Relaxed surfaces of Nb2Ga2Zn3Cu (Fmmm)

Miller indices refer to the conventional cell with roughly a = 7.7 Å, b = 7.9 Å, c = 7.7 Å. A slab's termination, or an adsorbate's site, needn't be the most stable one. Unless it was free, the lattice is the bulk crystal's, which may come from another functional.

A (010) slab (3 Cu, 6 Ga, 6 Nb and 9 Zn atoms), relaxed in r2SCAN with the first 8 atoms held:
24
Lattice="5.4362 0 0 -0.0419 5.4361 0 0 0 24.7523" pbc="T T F"
Ga 1.349 1.359 11.379
Nb 4.067 1.359 11.379
Nb 1.328 4.077 11.379
Ga 4.046 4.077 11.379
Zn 0 0 13.373
Zn 2.718 0 13.373
Zn -0.021 2.718 13.373
Cu 2.697 2.718 13.373
Ga 1.333 1.344 7.273
Ga 4.061 4.092 7.273
Nb 4.062 1.364 7.482
Nb 1.333 4.072 7.482
Cu 0 0 9.362
Zn 2.718 0 9.383
Zn -0.021 2.718 9.383
Zn 2.697 2.718 9.378
Ga 1.355 1.366 15.339
Ga 4.039 4.07 15.339
Nb 4.065 1.36 15.377
Nb 1.329 4.076 15.377
Cu 0 0 17.214
Zn 2.718 0 17.336
Zn -0.021 2.718 17.336
Zn 2.697 2.718 17.337

A (111) slab (3 Cu, 6 Ga, 6 Nb and 9 Zn atoms), relaxed in r2SCAN with the first 8 atoms held:
24
Lattice="5.4362 0 0 -2.6971 4.8269 0 0 0 26.0107" pbc="T T F"
Zn -0.042 0.235 11.882
Zn 2.676 0.235 11.882
Ga -1.391 2.649 11.882
Nb 1.328 2.649 11.882
Ga 1.307 1.118 14.128
Nb 4.025 1.118 14.128
Cu -0.042 3.532 14.128
Zn 2.676 3.532 14.128
Zn 0.008 3.26 7.199
Ga 1.365 0.925 7.255
Zn 2.693 3.228 7.254
Nb 4.071 0.852 7.547
Cu 2.698 1.746 9.642
Zn 0.014 1.76 9.634
Ga 1.345 4.121 9.626
Nb -1.376 4.151 9.617
Zn -0.074 2.041 16.355
Zn 2.691 2.014 16.372
Ga 1.296 4.426 16.362
Nb -1.421 4.451 16.399
Cu -0.081 0.515 18.523
Nb 1.334 2.885 18.493
Zn 2.676 0.484 18.73
Ga -1.375 2.808 18.786

A (131) slab (5 Cu, 10 Ga, 10 Nb and 15 Zn atoms), relaxed in r2SCAN with the first 16 atoms held:
40
Lattice="5.4362 0 0 -2.6552 9.0775 0 0 0 25.5294" pbc="T T F"
Zn 0 1.753 10.973
Zn 2.718 1.753 10.973
Nb -1.328 6.292 10.973
Ga 1.391 6.292 10.973
Nb 1.37 3.85 12.168
Ga 4.088 3.85 12.168
Cu 0.042 8.389 12.168
Zn 2.76 8.389 12.168
Ga 1.349 1.408 13.362
Nb 4.067 1.408 13.362
Zn 0.021 5.947 13.362
Zn 2.739 5.947 13.362
Cu 0 3.506 14.556
Zn 2.718 3.506 14.556
Nb -1.328 8.044 14.556
Ga 1.391 8.044 14.556
Nb 4.114 4.444 7.547
Ga 1.413 4.568 7.453
Zn -0.036 9.074 7.451
Cu 0.063 0.021 7.611
Ga 4.077 2.012 8.415
Zn 2.77 6.649 8.394
Zn 0.046 6.651 8.36
Nb 1.364 2.121 8.605
Zn 0.032 4.202 9.808
Cu 2.77 4.207 9.795
Ga -1.298 8.727 9.844
Nb 1.408 8.715 9.823
Zn -0.004 1.106 15.728
Zn 2.713 1.074 15.731
Ga -1.331 5.585 15.676
Nb 1.38 5.601 15.715
Nb 4.054 3.165 16.948
Cu 2.795 7.772 16.986
Ga 1.341 3.248 17.107
Zn 0.061 7.693 17.132
Nb 1.367 0.806 17.99
Zn 2.823 5.447 18.041
Ga 4.089 0.647 18.089
Zn -0.069 5.289 18.068

A (101) slab (4 Cu, 8 Ga, 8 Nb and 12 Zn atoms), relaxed in r2SCAN with the first 12 atoms held:
32
Lattice="5.4362 0 0 0 7.9778 0 0 0 25.6521" pbc="T T F"
Ga 1.307 1.994 11.467
Nb 4.025 1.994 11.467
Ga 1.307 5.983 11.467
Nb 4.025 5.983 11.467
Zn 2.655 0 12.826
Zn 5.373 0 12.826
Cu 2.655 3.989 12.826
Zn 5.373 3.989 12.826
Nb 1.286 1.994 14.185
Ga 4.004 1.994 14.185
Nb 1.286 5.983 14.185
Ga 4.004 5.983 14.185
Zn 2.632 0 7.519
Zn 5.424 0 7.582
Ga 4.044 1.972 8.579
Ga 4.044 6.006 8.579
Nb 1.323 1.941 8.857
Nb 1.323 6.036 8.857
Zn 5.335 3.989 9.918
Zn 2.7 3.989 9.993
Zn 2.723 0 10.15
Cu 5.393 0 10.171
Zn 2.614 3.989 15.463
Zn 5.409 3.989 15.496
Zn 2.611 0 15.714
Cu 5.373 0 15.791
Nb 4.009 2.085 16.81
Nb 4.009 5.893 16.81
Ga 1.279 1.925 17.061
Ga 1.279 6.053 17.061
Cu 2.611 3.989 18.006
Zn 5.396 3.989 18.144
